Relaxed surfaces of Si2W2Cs3N8 (Pmm2)

Miller indices refer to the conventional cell with roughly a = 5.8 Å, b = 5.8 Å, c = 8.3 Å. A slab's termination, or an adsorbate's site, needn't be the most stable one. Unless it was free, the lattice is the bulk crystal's, which may come from another functional.

A (100) slab (6 Cs, 16 N, 4 Si and 4 W atoms, net moment 2.2 μB), relaxed in r2SCAN with the first 15 atoms held:
30
Lattice="5.845 0 0 0 8.3319 0 0 0 26.5384" pbc="T T F"
Cs 0 2.041 11.08
W 2.923 3.868 11.08
N 1.475 5.052 11.08
N 4.37 5.052 11.08
W 0 6.193 11.08
Cs 2.923 8.255 11.08
N 2.923 2.812 12.563
N 0 7.255 12.569
N 1.479 0.846 13.969
N 4.366 0.846 13.969
Si 2.923 1.776 13.969
Cs 2.923 5.949 13.969
Si 0 8.31 13.969
N 2.923 2.812 15.375
N 0 7.255 15.37
N 1.484 0.819 8.025
N 4.362 0.819 8.025
Cs 2.923 6.043 8.067
Si 2.923 1.528 8.425
Si 0 0.239 8.457
N 2.923 2.794 9.51
N 0 7.263 9.499
W 2.923 3.857 16.891
W 0 6.17 16.872
Cs 0 1.779 16.971
N 1.476 5.026 17.012
N 4.369 5.026 17.012
N 2.923 2.609 18.211
N 0 7.311 18.244
Cs 2.923 7.596 19.035

A (011) slab (18 Cs, 48 N, 12 Si and 12 W atoms, net moment 9.9 μB), relaxed in r2SCAN with the first 32 atoms held:
90
Lattice="10.1777 0 0 0 11.5586 0 0 0 30.7351" pbc="T T F"
Cs 1.741 2.89 12.975
Cs 1.741 8.669 12.975
N 0.157 0 13.627
N 5.195 2.89 13.629
N 0.157 5.779 13.627
N 5.195 8.669 13.629
Cs 8.507 2.89 14.152
Cs 8.507 8.669 14.152
Cs 3.629 0 14.299
Cs 3.629 5.779 14.299
Si 0.018 0 15.336
Si 0.018 5.779 15.336
W 5.333 2.89 15.495
W 5.333 8.669 15.495
N 0.882 1.4 15.942
N 0.882 4.379 15.942
N 0.882 7.18 15.942
N 0.882 10.158 15.942
N 8.636 0 16.048
N 3.532 2.89 16
N 8.636 5.779 16.048
N 3.532 8.669 16
N 6.198 1.406 16.101
N 6.198 4.373 16.101
N 6.198 7.185 16.101
N 6.198 10.153 16.101
W 1.751 2.89 16.552
W 1.751 8.669 16.552
Si 7.045 0 16.696
Si 7.045 5.779 16.696
Cs 8.562 2.89 17.76
Cs 8.562 8.669 17.76
Cs 5.612 2.89 8.068
N 8.689 2.89 8.818
N 8.947 8.669 8.899
N 3.376 0.18 9.003
Cs 1.653 2.89 9.025
N 3.376 5.6 9.003
Cs 1.915 8.669 9.026
Cs 6.91 5.934 9.677
Cs 6.91 11.404 9.677
W 8.698 2.89 10.6
W 8.763 8.669 10.665
Si 3.352 0.006 10.765
Si 3.352 5.773 10.765
N 6.838 2.89 11.066
N 6.868 8.669 11.108
N 4.263 1.399 11.178
N 4.263 4.381 11.178
N 4.254 7.177 11.159
N 4.254 10.161 11.159
N 9.553 1.383 11.264
N 9.553 4.397 11.264
N 9.578 7.15 11.315
N 9.578 10.188 11.315
N 1.82 0.016 11.403
N 1.82 5.764 11.403
W 5.144 8.669 11.743
W 5.142 2.89 11.764
Si 0.205 0.024 11.922
Si 0.205 5.755 11.922
N 7.133 5.801 18.376
N 7.133 11.537 18.376
N 1.65 2.89 18.46
N 1.728 8.669 18.479
Cs 5.183 8.669 18.926
Cs 0.169 -0.001 19.105
Cs 5.218 2.89 19.13
Cs 0.169 5.78 19.105
Si 6.893 5.791 20.037
Si 6.893 11.547 20.037
W 1.864 2.89 20.286
W 1.902 8.669 20.315
N 5.276 5.878 20.522
N 5.276 11.46 20.522
N 7.661 1.393 20.745
N 7.661 4.386 20.745
Si 3.694 5.782 20.734
Si 3.694 11.556 20.734
N 2.789 1.379 20.753
N 2.789 4.401 20.753
N 7.689 7.181 20.769
N 7.689 10.157 20.769
N 2.817 7.19 20.902
N 2.817 10.148 20.902
N 0.139 2.89 21.007
N 0.173 8.669 21.01
W 8.471 2.89 21.307
W 8.517 8.669 21.321
Cs 5.053 8.669 22.675

A (010) slab (6 Cs, 16 N, 4 Si and 4 W atoms, net moment 3.9 μB), relaxed in r2SCAN with the first 13 atoms held:
30
Lattice="5.7793 0 0 0 8.3319 0 0 0 28.0741" pbc="T T F"
Si 0 0.022 12.56
N 1.4 1.077 12.56
N 4.379 1.077 12.56
W 2.89 2.139 12.56
Cs 2.89 6.291 12.56
N 2.89 3.28 14.035
N 0 7.486 14.039
Cs 2.89 0.077 15.483
Cs 0 2.382 15.483
W 2.89 4.464 15.483
N 1.406 5.52 15.483
N 4.373 5.52 15.483
Si 0 6.556 15.483
Cs 0 3.988 7.183
N 2.89 3.359 8.081
Cs 2.89 0.288 9.454
W 2.89 4.351 9.539
N 1.389 5.495 9.515
N 4.39 5.495 9.515
Si 0 6.127 10.146
N 2.89 3.192 11.031
N 0 7.389 11.166
N 0 7.588 16.81
N 2.89 3.403 17.08
Si 0 0.113 18.225
N 1.395 1.103 18.44
N 4.384 1.103 18.44
W 2.89 2.098 18.388
Cs 2.89 6.278 18.966
N 0 7.239 19.516

A (101) slab (9 Cs, 24 N, 6 Si and 6 W atoms, net moment 3.9 μB), relaxed in r2SCAN with the first 15 atoms held:
45
Lattice="5.845 0 0 0 10.1401 0 0 0 29.4509" pbc="T T F"
W 0 6.736 12.939
Si 2.923 1.459 13.082
N 1.479 0.695 13.612
N 4.366 0.695 13.612
N 2.923 3.111 13.647
N 1.475 5.798 13.589
N 4.37 5.798 13.589
N 0 8.457 13.557
Si 0 10.122 14.106
W 2.923 4.825 14.264
Cs 0 3.324 15.305
Cs 2.923 8.182 15.452
N 0 10.053 15.859
N 2.923 4.803 16.085
Cs 2.923 1.584 16.512
W 0 3.479 8.327
N 0 5.194 8.797
Si 2.923 8.29 8.762
N 1.456 2.553 8.899
N 4.389 2.553 8.899
N 1.463 7.593 8.945
N 4.382 7.593 8.945
N 2.923 9.977 8.871
Si 0 6.857 9.373
W 2.923 1.551 9.513
Cs 0 0.012 10.546
Cs 2.923 4.997 10.518
N 0 6.74 11.118
N 2.923 1.515 11.31
Cs 2.923 8.444 11.937
W 0 10.063 17.699
Si 2.923 4.781 17.824
N 0 1.65 18.34
N 1.487 4.004 18.367
N 4.358 4.004 18.367
N 2.923 6.399 18.389
N 1.454 9.159 18.381
N 4.391 9.159 18.381
Si 0 3.306 18.812
W 2.923 8.138 19.006
Cs 0 6.65 19.791
Cs 2.923 1.331 20.286
N 0 3.495 20.561
N 2.923 8.053 20.767
Cs 2.923 5.051 21.335
